Relaxed point defects in Si30C28BN (P3)

Each is one defect in a periodic cell, named by the atoms that it adds and removes. Nearby atoms may have rearranged, and its site needn't be the most stable one. Unless it was free, the lattice is the bulk crystal's, which may come from another functional.

One interstitial C atom (B3C85N3Si90, charge +2), loosely relaxed in r2SCAN:
181
Lattice="8.0059 4.6222 0 0 9.2444 0 0 0 25.2156" pbc="T T T"
C 5.018 11.842 1.466
C 0.052 0.036 1.867
N 2.629 1.528 1.886
B 0.009 3.092 1.871
C 2.694 4.615 1.877
N 5.334 6.224 1.887
B 2.666 7.699 1.883
C 5.364 9.206 1.872
N 8.005 10.802 1.895
B 5.64 3.542 2.218
Si 1.788 6.135 2.549
Si 1.78 9.268 2.548
Si 4.319 10.574 2.528
Si 1.794 3.1 2.554
Si 4.357 4.888 2.639
Si 7.13 6.163 2.55
Si 4.467 7.733 2.552
Si 7.114 9.256 2.555
Si 7.431 12.362 2.656
C 1.811 3.089 4.437
C 1.767 6.155 4.436
C 7.1 6.153 4.436
C 4.483 7.716 4.435
C 1.783 9.29 4.434
C 7.119 9.286 4.436
C 4.438 10.8 4.377
C 4.429 4.687 4.477
C 7.184 12.32 4.485
Si 0.004 3.09 5.047
Si 5.346 3.098 5.043
Si 2.675 7.716 5.049
Si 0.021 0.03 5.105
Si 2.67 1.559 5.091
Si 2.651 4.63 5.108
Si 0.02 6.147 5.125
Si 5.352 6.196 5.117
Si 5.35 9.259 5.074
C 0.003 3.087 6.932
C 5.34 3.086 6.921
C 2.67 7.708 6.931
C 5.337 9.257 6.942
C 0.007 0.007 6.963
C 2.677 1.547 6.952
C 2.667 4.627 6.966
C 0.006 6.162 6.976
C 5.34 6.173 6.97
Si 0.892 1.548 7.588
Si 3.562 3.083 7.587
Si 0.888 4.616 7.6
Si 6.229 4.624 7.586
Si 3.555 6.168 7.591
Si 0.896 7.704 7.592
Si 6.232 7.711 7.586
Si 3.559 9.243 7.583
Si 6.226 10.788 7.586
C 0.889 1.539 9.46
C 3.559 3.077 9.459
C 0.887 4.614 9.467
C 6.223 4.615 9.458
C 3.554 6.16 9.462
C 0.89 7.699 9.463
C 6.226 7.703 9.458
C 3.556 9.239 9.456
C 6.222 10.783 9.458
Si 1.777 3.073 10.101
Si 4.444 4.614 10.098
Si 1.775 6.154 10.101
Si 7.113 6.156 10.094
Si 4.444 7.696 10.097
Si 1.776 9.237 10.097
Si 7.112 9.237 10.099
Si 4.444 10.776 10.098
Si 7.113 12.318 10.097
C 1.773 3.066 11.984
C 4.441 4.608 11.982
C 1.772 6.148 11.984
C 7.109 6.148 11.979
C 4.44 7.689 11.981
C 1.772 9.23 11.981
C 7.109 9.231 11.983
C 4.44 10.77 11.981
C 7.11 12.311 11.981
Si 0.883 1.529 12.606
Si 3.553 3.07 12.607
Si 0.884 4.611 12.607
Si 6.221 4.611 12.606
Si 3.552 6.152 12.607
Si 0.884 7.693 12.607
Si 6.221 7.693 12.604
Si 3.552 9.233 12.606
Si 6.22 10.774 12.606
C 0.882 1.529 14.49
C 3.551 3.069 14.491
C 0.882 4.61 14.491
C 6.22 4.61 14.49
C 3.551 6.152 14.491
C 0.882 7.692 14.49
C 6.22 7.692 14.489
C 3.551 9.233 14.491
C 6.219 10.773 14.489
Si 2.662 4.613 15.115
Si 5.331 6.154 15.115
Si 2.662 7.695 15.116
Si 7.999 7.694 15.115
Si 5.331 9.235 15.115
Si 2.662 10.776 15.116
Si 7.999 10.776 15.114
Si 5.331 12.316 15.115
Si 7.999 13.857 15.115
C 2.661 4.614 17.011
C 5.329 6.153 17.011
C 2.661 7.695 17.012
C 7.999 7.695 17.012
C 5.329 9.235 17.012
C 2.661 10.776 17.012
C 7.999 10.777 17.01
C 5.329 12.316 17.012
C 7.998 13.857 17.011
Si 0.88 1.526 17.622
Si 3.548 3.069 17.622
Si 0.881 4.61 17.62
Si 6.218 4.609 17.622
Si 3.549 6.15 17.623
Si 0.88 7.691 17.623
Si 6.217 7.689 17.621
Si 3.549 9.231 17.623
Si 6.219 10.771 17.621
C 0.877 1.52 19.52
C 3.544 3.063 19.52
C 0.878 4.608 19.516
C 6.214 4.604 19.52
C 3.548 6.146 19.521
C 0.877 7.685 19.521
C 6.214 7.682 19.519
C 3.546 9.227 19.52
C 6.218 10.765 19.519
Si 1.758 3.061 20.124
Si 4.435 4.6 20.13
Si 1.769 6.143 20.135
Si 7.103 6.139 20.134
Si 4.433 7.684 20.135
Si 1.767 9.22 20.135
Si 7.106 9.215 20.125
Si 4.437 10.764 20.127
Si 7.103 12.306 20.13
C 1.743 3.055 22.029
C 4.429 4.591 22.042
C 1.768 6.139 22.044
C 7.101 6.132 22.049
C 4.429 7.681 22.045
C 1.765 9.214 22.045
C 7.107 9.2 22.032
C 4.436 10.762 22.037
C 7.099 12.299 22.044
Si 0.878 1.509 22.646
Si 3.512 3.057 22.603
Si 0.877 4.608 22.647
Si 6.211 4.603 22.639
Si 3.55 6.14 22.648
Si 0.873 7.678 22.648
Si 6.205 7.672 22.647
Si 3.546 9.23 22.648
Si 6.23 10.739 22.607
C 3.479 3.062 24.509
C 6.248 10.719 24.52
C 0.874 1.506 24.552
C 0.882 4.619 24.56
C 6.199 4.586 24.599
C 3.559 6.137 24.557
C 0.865 7.683 24.559
C 6.204 7.665 24.553
C 3.555 9.244 24.561
Si 5.28 12.244 24.934
Si 0.003 6.15 25.148
Si 2.636 10.759 25.146
Si 2.657 4.622 25.175
Si 5.318 6.153 25.161
Si 2.661 7.692 25.166
Si 7.996 7.688 25.165
Si 5.332 9.204 25.175
Si 8.005 13.845 25.184

One interstitial C atom (B3C85N3Si90, charge +4), loosely relaxed in r2SCAN:
181
Lattice="8.0059 4.6222 0 0 9.2444 0 0 0 25.2156" pbc="T T T"
Si 2.614 1.651 0.053
Si 5.454 9.259 0.065
C 3.149 8.555 1.075
C 0.029 0.021 1.875
N 2.66 1.647 1.949
B 0.016 3.112 1.887
B 5.358 3.121 1.881
C 2.694 4.672 1.887
N 0.037 6.211 1.899
N 5.337 6.21 1.881
C 5.435 9.303 1.942
B 2.648 7.656 1.975
Si 1.796 3.166 2.603
Si 4.452 4.659 2.575
Si 1.724 6.066 2.63
Si 7.144 6.177 2.571
Si 4.693 7.753 2.604
Si 7.167 9.294 2.61
Si 1.699 9.48 2.603
Si 4.496 10.828 2.601
Si 7.144 12.371 2.575
C 4.455 4.68 4.444
C 7.116 6.177 4.439
C 4.48 7.726 4.43
C 1.805 9.297 4.425
C 7.164 12.346 4.445
C 1.822 3.112 4.463
C 1.772 6.175 4.461
C 7.139 9.302 4.469
C 4.453 10.806 4.457
Si 0.002 0.02 5.101
Si 2.702 1.585 5.122
Si 0.019 3.109 5.088
Si 5.358 3.115 5.074
Si 2.693 4.643 5.122
Si 0.006 6.194 5.137
Si 5.358 6.169 5.115
Si 2.681 7.723 5.073
Si 5.362 9.292 5.108
C 5.352 3.102 6.943
C 2.682 7.724 6.933
C 0.019 0.019 6.956
C 2.68 1.557 6.969
C 0.013 3.098 6.951
C 2.682 4.642 6.97
C 0.013 6.183 6.979
C 5.348 6.186 6.964
C 5.349 9.259 6.961
Si 0.9 1.557 7.602
Si 3.574 3.097 7.602
Si 0.9 4.633 7.606
Si 6.239 4.635 7.597
Si 3.568 6.179 7.601
Si 0.903 7.719 7.602
Si 6.242 7.718 7.602
Si 3.569 9.257 7.599
Si 6.236 10.803 7.603
C 0.896 1.547 9.467
C 3.567 3.087 9.467
C 0.896 4.626 9.47
C 6.235 4.628 9.464
C 3.565 6.172 9.466
C 0.9 7.711 9.466
C 6.235 7.71 9.467
C 3.565 9.248 9.465
C 6.231 10.791 9.467
Si 1.785 3.083 10.105
Si 4.453 4.625 10.102
Si 1.785 6.165 10.104
Si 7.123 6.166 10.104
Si 4.454 7.706 10.104
Si 1.785 9.247 10.104
Si 7.121 9.246 10.105
Si 4.452 10.786 10.105
Si 7.123 12.328 10.103
C 1.78 3.075 11.988
C 4.449 4.616 11.987
C 1.78 6.157 11.987
C 7.117 6.157 11.988
C 4.449 7.698 11.988
C 1.78 9.239 11.987
C 7.117 9.239 11.988
C 4.448 10.778 11.988
C 7.117 12.32 11.987
Si 0.892 1.538 12.606
Si 3.559 3.078 12.605
Si 0.891 4.619 12.604
Si 6.228 4.619 12.605
Si 3.559 6.161 12.605
Si 0.892 7.701 12.605
Si 6.228 7.701 12.605
Si 3.559 9.241 12.605
Si 6.228 10.782 12.605
C 0.889 1.536 14.496
C 3.557 3.076 14.496
C 0.888 4.618 14.494
C 6.226 4.617 14.495
C 3.557 6.158 14.495
C 0.888 7.699 14.496
C 6.226 7.7 14.496
C 3.557 9.239 14.496
C 6.225 10.781 14.496
Si 0 3.08 15.107
Si 2.667 4.62 15.106
Si 8.005 4.621 15.108
Si 5.337 6.161 15.108
Si 2.668 7.702 15.108
Si 5.335 9.242 15.108
Si 2.668 10.782 15.108
Si 8.005 10.783 15.107
Si 5.337 12.324 15.109
C 5.334 3.08 17.017
C 2.663 4.618 17.013
C 8.002 4.621 17.015
C 5.335 6.16 17.014
C 2.665 7.7 17.022
C 8.004 7.703 17.013
C 5.333 9.241 17.021
C 2.665 10.781 17.021
C 8.002 10.78 17.014
Si 0.881 1.536 17.606
Si 3.553 3.076 17.606
Si 0.884 4.615 17.611
Si 6.222 4.617 17.612
Si 3.554 6.149 17.602
Si 0.879 7.695 17.603
Si 6.227 7.694 17.605
Si 3.553 9.237 17.6
Si 6.223 10.779 17.607
C 0.877 1.537 19.521
C 3.545 3.071 19.521
C 0.88 4.611 19.524
C 6.219 4.615 19.525
C 3.55 6.138 19.517
C 0.871 7.685 19.518
C 6.228 7.69 19.519
C 6.223 10.771 19.521
C 3.548 9.23 19.563
Si 1.766 3.072 20.13
Si 4.444 4.596 20.122
Si 1.768 6.144 20.114
Si 7.108 6.148 20.134
Si 4.459 7.653 20.075
Si 1.729 9.228 20.077
Si 7.111 9.227 20.129
Si 4.454 10.797 20.091
Si 7.094 12.313 20.121
C 1.764 3.066 22.05
C 4.443 4.574 22.042
C 1.77 6.147 22.039
C 4.449 7.649 22.032
C 1.732 9.216 22.04
C 7.105 9.222 22.049
C 7.075 12.304 22.04
C 7.111 6.15 22.057
Si 3.539 9.21 22.149
C 4.439 10.769 22.059
Si 0.878 4.614 22.65
Si 3.558 6.101 22.594
Si 0.831 7.668 22.595
Si 0.885 1.541 22.658
Si 3.525 3.061 22.66
Si 6.219 4.619 22.654
Si 6.226 7.694 22.656
Si 6.228 10.753 22.657
C 3.585 6.102 24.531
C 0.806 7.688 24.531
C 0.906 1.531 24.569
C 3.542 3.07 24.57
C 0.889 4.637 24.563
C 6.227 4.642 24.565
C 6.199 7.709 24.57
C 6.225 10.775 24.566
Si 2.572 7.557 24.816
C 3.519 9.217 25.119
Si 0.001 3.093 25.184
Si 5.339 3.094 25.188
Si 2.652 4.606 25.206
Si 7.994 4.648 25.195
Si 5.356 6.17 25.176
Si 7.99 10.764 25.188

One interstitial C atom (B3C85N3Si90, charge -2), loosely relaxed in r2SCAN:
181
Lattice="8.0059 4.6222 0 0 9.2444 0 0 0 25.2156" pbc="T T T"
Si 2.679 4.576 0.001
Si 5.305 9.256 0.003
N 2.733 2.061 1.192
B 0.01 3.071 1.901
C 2.677 4.638 1.921
N 5.337 6.168 1.906
B 2.657 7.683 1.888
C -0.001 9.228 1.895
C 5.345 9.247 1.905
N 8 10.786 1.902
B 5.317 12.305 1.907
Si 1.793 6.135 2.542
Si 7.136 6.14 2.548
Si 4.456 7.725 2.548
Si 7.106 9.238 2.536
C 2.669 10.676 2.452
Si 7.113 12.348 2.536
Si 1.836 3.06 2.564
Si 4.43 4.63 2.555
Si 1.731 9.182 2.658
Si 4.461 10.747 2.684
C 1.788 3.144 4.537
C 4.449 4.659 4.472
C 1.77 6.166 4.459
C 7.114 6.153 4.465
C 4.483 7.71 4.468
C 7.119 9.28 4.454
C 7.151 12.331 4.457
C 1.765 9.235 4.557
C 4.504 10.779 4.582
Si 2.676 1.568 5.066
Si 0.018 3.101 5.05
Si 2.666 4.64 5.098
Si 0.009 6.17 5.079
Si 5.349 6.169 5.091
Si 2.673 7.702 5.07
Si 0.005 9.242 5.103
Si 5.363 9.251 5.109
Si 5.359 12.337 5.075
C 2.675 1.547 6.991
C 5.351 3.1 6.985
C 2.684 4.64 6.999
C 8.002 4.626 7
C 0.006 6.167 6.979
C 5.346 6.169 6.992
C 2.685 7.697 6.981
C 8.001 7.707 6.972
C 5.354 9.234 7.003
Si 0.895 1.546 7.582
Si 3.565 3.085 7.584
Si 0.896 4.619 7.579
Si 6.231 4.626 7.602
Si 3.569 6.166 7.6
Si 0.899 7.704 7.583
Si 6.237 7.7 7.6
Si 3.564 9.246 7.583
Si 6.231 10.788 7.584
C 0.89 1.539 9.485
C 3.564 3.081 9.486
C 0.892 4.62 9.481
C 6.229 4.622 9.496
C 3.565 6.163 9.494
C 0.894 7.7 9.483
C 6.232 7.698 9.495
C 3.562 9.24 9.485
C 6.231 10.784 9.484
Si 1.782 3.076 10.096
Si 4.45 4.617 10.105
Si 1.782 6.157 10.098
Si 7.12 6.158 10.107
Si 4.451 7.699 10.105
Si 1.782 9.24 10.097
Si 7.119 9.238 10.099
Si 4.449 10.78 10.097
Si 7.119 12.321 10.1
C 1.778 3.073 11.995
C 4.447 4.613 12
C 1.778 6.153 11.995
C 7.117 6.154 12.002
C 4.447 7.696 12
C 1.778 9.235 11.995
C 7.116 9.236 11.996
C 4.447 10.776 11.995
C 7.116 12.316 11.997
Si 0.891 1.535 12.609
Si 3.558 3.075 12.608
Si 0.89 4.617 12.608
Si 6.227 4.616 12.61
Si 3.558 6.158 12.609
Si 0.891 7.698 12.607
Si 6.228 7.699 12.61
Si 3.559 9.24 12.608
Si 6.227 10.779 12.608
C 0.889 1.538 14.493
C 3.557 3.079 14.493
C 0.889 4.619 14.492
C 6.227 4.619 14.494
C 3.557 6.16 14.493
C 0.889 7.701 14.49
C 6.227 7.701 14.494
C 3.557 9.242 14.493
C 6.226 10.783 14.492
Si 2.669 1.542 15.12
Si 0.001 3.082 15.121
Si 5.337 3.081 15.12
Si 2.668 4.623 15.12
Si 0 6.164 15.119
Si 5.337 6.164 15.121
Si 2.668 7.705 15.119
Si 0.002 9.244 15.119
Si 5.337 9.246 15.119
C 0.001 0.003 17.001
C 2.668 1.546 17.003
C 0 3.087 17.005
C 5.338 3.084 17.003
C 2.666 4.627 17.004
C 0 6.167 17.003
C 5.337 6.168 17.005
C 2.666 7.709 17.002
C 5.336 9.25 17.003
Si 0.887 1.54 17.629
Si 3.556 3.082 17.629
Si 0.886 4.625 17.634
Si 6.228 4.62 17.627
Si 3.553 6.165 17.627
Si 0.886 7.702 17.633
Si 6.225 7.708 17.63
Si 3.555 9.245 17.63
Si 6.227 10.785 17.633
C 0.882 1.536 19.5
C 3.554 3.082 19.5
C 0.882 4.626 19.507
C 6.227 4.618 19.492
C 3.55 6.165 19.494
C 0.882 7.696 19.508
C 6.22 7.705 19.499
C 3.553 9.241 19.501
C 6.228 10.781 19.507
Si 1.765 3.079 20.133
Si 4.45 4.63 20.122
Si 7.1 6.16 20.134
Si 4.442 7.694 20.141
Si 1.771 9.232 20.139
Si 4.449 10.778 20.135
Si 1.776 6.157 20.157
Si 7.11 9.235 20.158
Si 7.107 12.321 20.155
C 1.76 3.074 21.998
C 4.457 4.638 21.977
C 1.776 6.153 22.042
C 7.086 6.158 21.998
C 4.439 7.686 22.01
C 1.766 9.221 22.01
C 7.108 9.228 22.044
C 4.448 10.776 22.002
C 7.101 12.318 22.042
Si 0.851 1.525 22.606
Si 3.565 3.114 22.57
Si 3.56 9.226 22.628
Si 0.889 4.615 22.685
Si 6.215 4.63 22.678
Si 3.565 6.15 22.68
Si 0.874 7.693 22.682
Si 6.205 7.691 22.682
Si 6.219 10.773 22.683
C 0.839 1.51 24.433
C 3.569 3.138 24.365
C 3.558 9.231 24.475
C 0.891 4.621 24.567
C 6.221 4.631 24.569
C 3.565 6.145 24.566
C 0.861 7.686 24.563
C 6.195 7.696 24.568
C 6.227 10.765 24.566
Si 2.657 1.58 24.873
Si 0.004 0.004 25.202
Si 0.008 3.055 25.187
Si 5.286 3.069 25.181
Si 5.329 6.159 25.203
Si 2.66 7.713 25.183
Si 7.999 10.771 25.205

One interstitial C atom (B3C85N3Si90, charge +1, atomic moments summing to 0.6 μB), loosely relaxed in r2SCAN:
181
Lattice="8.0059 4.6222 0 0 9.2444 0 0 0 25.2156" pbc="T T T"
C 4.921 11.795 1.432
C 0.061 0.047 1.875
N 2.605 1.51 1.893
B 0.014 3.099 1.876
C 2.711 4.612 1.879
N 0.005 6.176 1.894
N 5.34 6.24 1.889
B 2.666 7.695 1.889
C 5.363 9.186 1.881
B 5.641 3.508 2.158
Si 1.808 3.095 2.545
Si 1.795 6.127 2.543
Si 7.132 6.165 2.546
Si 4.47 7.724 2.549
Si 1.77 9.261 2.548
Si 7.111 9.263 2.549
Si 4.321 10.576 2.507
Si 4.405 4.849 2.624
Si 7.394 12.372 2.638
C 1.815 3.088 4.437
C 1.769 6.154 4.437
C 7.103 6.155 4.439
C 4.483 7.715 4.439
C 1.785 9.288 4.438
C 7.121 9.29 4.438
C 4.439 10.798 4.374
C 4.43 4.691 4.482
C 7.192 12.325 4.491
Si 0.007 3.092 5.037
Si 5.351 3.101 5.024
Si 2.676 7.714 5.041
Si 0.024 0.025 5.1
Si 2.675 1.558 5.082
Si 2.66 4.632 5.098
Si 0.022 6.155 5.118
Si 5.35 6.193 5.111
Si 5.35 9.262 5.064
C 0.004 3.088 6.933
C 5.341 3.086 6.919
C 2.672 7.707 6.933
C 5.339 9.257 6.943
C 0.008 0.009 6.967
C 2.679 1.547 6.953
C 2.668 4.626 6.967
C 0.008 6.162 6.978
C 5.342 6.174 6.973
Si 0.894 1.548 7.581
Si 3.565 3.083 7.579
Si 0.891 4.616 7.593
Si 6.229 4.623 7.58
Si 3.556 6.167 7.585
Si 0.897 7.705 7.585
Si 6.232 7.712 7.58
Si 3.56 9.243 7.575
Si 6.227 10.789 7.579
C 0.89 1.54 9.46
C 3.56 3.076 9.46
C 0.887 4.614 9.468
C 6.224 4.615 9.46
C 3.555 6.16 9.463
C 0.89 7.699 9.463
C 6.227 7.704 9.46
C 3.557 9.239 9.457
C 6.223 10.783 9.46
Si 1.779 3.073 10.096
Si 4.444 4.614 10.094
Si 1.776 6.154 10.096
Si 7.114 6.156 10.09
Si 4.445 7.696 10.092
Si 1.777 9.237 10.092
Si 7.113 9.238 10.097
Si 4.445 10.777 10.094
Si 7.114 12.318 10.094
C 1.774 3.067 11.983
C 4.441 4.608 11.982
C 1.772 6.148 11.983
C 7.11 6.149 11.979
C 4.442 7.69 11.981
C 1.773 9.231 11.98
C 7.109 9.231 11.984
C 4.441 10.77 11.982
C 7.11 12.311 11.983
Si 0.884 1.53 12.604
Si 3.553 3.07 12.605
Si 0.884 4.611 12.605
Si 6.221 4.612 12.604
Si 3.553 6.153 12.604
Si 0.885 7.693 12.604
Si 6.221 7.692 12.604
Si 3.552 9.233 12.605
Si 6.221 10.774 12.606
C 0.882 1.529 14.489
C 3.551 3.07 14.49
C 0.882 4.61 14.49
C 6.22 4.611 14.49
C 3.551 6.152 14.489
C 0.882 7.693 14.488
C 6.22 7.692 14.49
C 3.551 9.233 14.49
C 6.22 10.774 14.491
Si 2.662 4.614 15.116
Si 5.331 6.154 15.116
Si 2.662 7.695 15.116
Si 8 7.694 15.117
Si 5.331 9.235 15.117
Si 2.661 10.777 15.116
Si 8 10.777 15.116
Si 5.33 12.317 15.117
Si 8 13.858 15.116
C 2.661 4.615 17.01
C 5.33 6.154 17.01
C 2.661 7.696 17.011
C 7.998 7.695 17.011
C 5.33 9.236 17.012
C 2.661 10.777 17.011
C 7.998 10.778 17.009
C 5.329 12.317 17.012
C 7.997 13.857 17.01
Si 0.879 1.526 17.625
Si 3.548 3.07 17.626
Si 0.88 4.612 17.623
Si 6.217 4.61 17.627
Si 3.549 6.151 17.627
Si 0.88 7.692 17.627
Si 6.217 7.69 17.627
Si 3.549 9.232 17.627
Si 6.219 10.773 17.628
C 0.874 1.519 19.516
C 3.542 3.065 19.518
C 0.878 4.61 19.511
C 6.214 4.605 19.519
C 3.547 6.148 19.519
C 0.877 7.687 19.52
C 6.213 7.682 19.519
C 3.546 9.228 19.518
C 6.218 10.766 19.52
Si 1.753 3.061 20.127
Si 4.435 4.603 20.137
Si 1.768 6.145 20.142
Si 7.102 6.139 20.144
Si 4.433 7.685 20.144
Si 1.767 9.222 20.143
Si 7.107 9.215 20.133
Si 4.435 10.764 20.134
Si 7.103 12.307 20.14
C 1.737 3.056 22.018
C 4.428 4.594 22.039
C 1.768 6.142 22.045
C 4.429 7.683 22.047
C 1.765 9.216 22.046
C 7.107 9.2 22.027
C 4.436 10.764 22.032
C 7.098 12.3 22.045
C 7.096 6.129 22.053
Si 3.505 3.06 22.604
Si 6.231 10.738 22.62
Si 0.876 1.512 22.655
Si 0.876 4.608 22.655
Si 6.206 4.6 22.661
Si 3.55 6.141 22.66
Si 0.872 7.681 22.66
Si 6.206 7.675 22.658
Si 3.547 9.235 22.66
C 3.467 3.069 24.476
C 6.254 10.72 24.507
C 0.873 1.508 24.551
C 0.884 4.624 24.56
C 6.194 4.582 24.613
C 3.562 6.142 24.56
C 0.864 7.686 24.562
C 6.204 7.669 24.555
C 3.555 9.251 24.566
Si 5.262 12.227 24.962
Si 2.639 1.525 25.163
Si 2.663 4.618 25.18
Si 5.321 6.156 25.18
Si 2.661 7.697 25.177
Si 7.998 7.692 25.173
Si 5.335 9.214 25.191
Si 8.004 10.776 25.161
Si 8.004 13.849 25.201

One interstitial C atom (B3C85N3Si90, charge +3, atomic moments summing to 0.5 μB), loosely relaxed in r2SCAN:
181
Lattice="8.0059 4.6222 0 0 9.2444 0 0 0 25.2156" pbc="T T T"
Si 2.614 1.671 0.033
Si 2.646 4.62 0
Si 5.405 9.245 0.081
C 2.856 8.687 1.011
N 2.671 1.688 1.941
B 0.022 3.109 1.891
B 5.356 3.106 1.881
C 2.698 4.687 1.89
N 0.021 6.2 1.888
N 5.39 6.17 1.887
B 2.816 7.593 1.935
C 0.026 9.251 1.869
C 5.402 9.267 1.953
Si 1.733 9.45 2.51
Si 1.802 3.18 2.598
Si 4.463 4.653 2.568
Si 1.735 6.119 2.603
Si 7.161 6.162 2.562
Si 4.668 7.696 2.623
Si 7.151 9.285 2.597
Si 4.489 10.811 2.59
Si 7.146 12.364 2.563
C 4.471 4.678 4.444
C 1.789 6.18 4.45
C 7.137 6.169 4.437
C 1.834 9.285 4.375
C 7.175 12.341 4.436
C 1.834 3.113 4.459
C 4.525 7.715 4.462
C 7.153 9.301 4.463
C 4.468 10.799 4.455
Si 2.713 1.575 5.096
Si 0.032 3.106 5.075
Si 5.37 3.109 5.063
Si 2.705 4.646 5.106
Si 0.024 6.192 5.122
Si 5.382 6.166 5.119
Si 2.71 7.722 5.053
Si 0.032 9.257 5.073
Si 5.38 9.281 5.109
C 0.025 3.097 6.947
C 5.365 3.1 6.94
C 2.697 7.724 6.927
C 0.039 9.26 6.942
C 2.691 1.553 6.956
C 2.694 4.643 6.964
C 0.027 6.183 6.974
C 5.368 6.178 6.971
C 5.365 9.261 6.966
Si 0.912 1.555 7.591
Si 3.585 3.095 7.589
Si 0.911 4.633 7.597
Si 6.256 4.63 7.59
Si 3.583 6.179 7.593
Si 0.919 7.718 7.592
Si 6.255 7.717 7.599
Si 3.583 9.256 7.591
Si 6.249 10.802 7.598
C 0.905 1.547 9.464
C 3.575 3.086 9.462
C 0.905 4.627 9.468
C 6.248 4.626 9.463
C 3.574 6.172 9.465
C 0.91 7.711 9.464
C 6.245 7.71 9.469
C 3.574 9.249 9.464
C 6.242 10.792 9.469
Si 1.793 3.083 10.1
Si 4.463 4.624 10.096
Si 1.793 6.165 10.101
Si 7.132 6.165 10.101
Si 4.463 7.707 10.101
Si 1.794 9.248 10.101
Si 7.131 9.247 10.103
Si 4.462 10.787 10.1
Si 7.133 12.328 10.101
C 1.785 3.075 11.988
C 4.455 4.617 11.984
C 1.785 6.158 11.988
C 7.122 6.157 11.988
C 4.453 7.698 11.988
C 1.785 9.239 11.988
C 7.122 9.239 11.99
C 4.452 10.779 11.987
C 7.123 12.321 11.988
Si 0.895 1.538 12.606
Si 3.564 3.08 12.604
Si 0.896 4.62 12.605
Si 6.233 4.62 12.606
Si 3.564 6.16 12.606
Si 0.896 7.702 12.606
Si 6.232 7.701 12.605
Si 3.564 9.242 12.605
Si 6.232 10.783 12.605
C 0.889 1.538 14.497
C 3.558 3.078 14.495
C 0.889 4.619 14.497
C 6.226 4.618 14.496
C 3.557 6.159 14.497
C 0.888 7.7 14.498
C 6.226 7.701 14.496
C 3.557 9.241 14.496
C 6.225 10.782 14.496
Si 2.668 1.54 15.111
Si 5.336 3.08 15.113
Si 2.668 4.62 15.111
Si 8.005 4.622 15.111
Si 5.337 6.162 15.111
Si 2.668 7.703 15.111
Si 8.005 7.704 15.112
Si 5.336 9.243 15.111
Si 8.003 10.783 15.112
C 2.66 1.539 17.019
C 5.33 3.081 17.018
C 2.661 4.62 17.018
C 7.998 4.621 17.016
C 5.33 6.161 17.015
C 2.659 7.7 17.019
C 7.999 7.703 17.017
C 5.329 9.241 17.018
C 7.997 10.782 17.018
Si 0.877 1.536 17.614
Si 3.549 3.075 17.615
Si 0.879 4.616 17.619
Si 6.218 4.619 17.618
Si 3.55 6.154 17.612
Si 0.876 7.697 17.612
Si 6.219 7.696 17.614
Si 3.547 9.238 17.608
Si 6.216 10.778 17.614
C 0.87 1.535 19.525
C 3.538 3.069 19.528
C 0.872 4.611 19.526
C 6.211 4.615 19.525
C 3.543 6.145 19.524
C 0.863 7.687 19.524
C 6.215 7.692 19.526
C 3.538 9.232 19.538
C 6.208 10.769 19.526
Si 1.757 3.071 20.139
Si 4.434 4.6 20.129
Si 1.761 6.145 20.124
Si 7.099 6.15 20.141
Si 4.439 7.672 20.095
Si 1.735 9.229 20.093
Si 7.1 9.228 20.14
Si 4.434 10.781 20.111
Si 7.081 12.311 20.127
C 4.431 4.584 22.043
C 1.759 6.147 22.042
C 4.43 7.663 22.049
C 1.718 9.215 22.043
C 7.055 12.301 22.036
C 1.751 3.067 22.052
C 7.097 6.151 22.058
C 7.093 9.222 22.055
C 4.415 10.762 22.078
Si 3.512 9.21 22.331
Si 3.547 6.11 22.614
Si 0.81 7.664 22.6
Si 0.869 1.542 22.667
Si 3.514 3.073 22.669
Si 0.868 4.615 22.661
Si 6.206 4.619 22.661
Si 6.214 7.693 22.673
Si 6.21 10.751 22.673
C 3.577 6.121 24.549
C 0.778 7.674 24.51
C 0.892 1.535 24.57
C 3.533 3.101 24.565
C 0.88 4.638 24.566
C 6.219 4.638 24.56
C 6.19 7.705 24.579
C 6.205 10.763 24.573
Si 2.54 7.565 24.849
C 3.5 9.271 25.078
Si 5.329 3.092 25.189
Si 7.99 4.64 25.194
Si 5.358 6.165 25.194
Si 7.996 7.715 25.191
Si 7.967 10.759 25.187
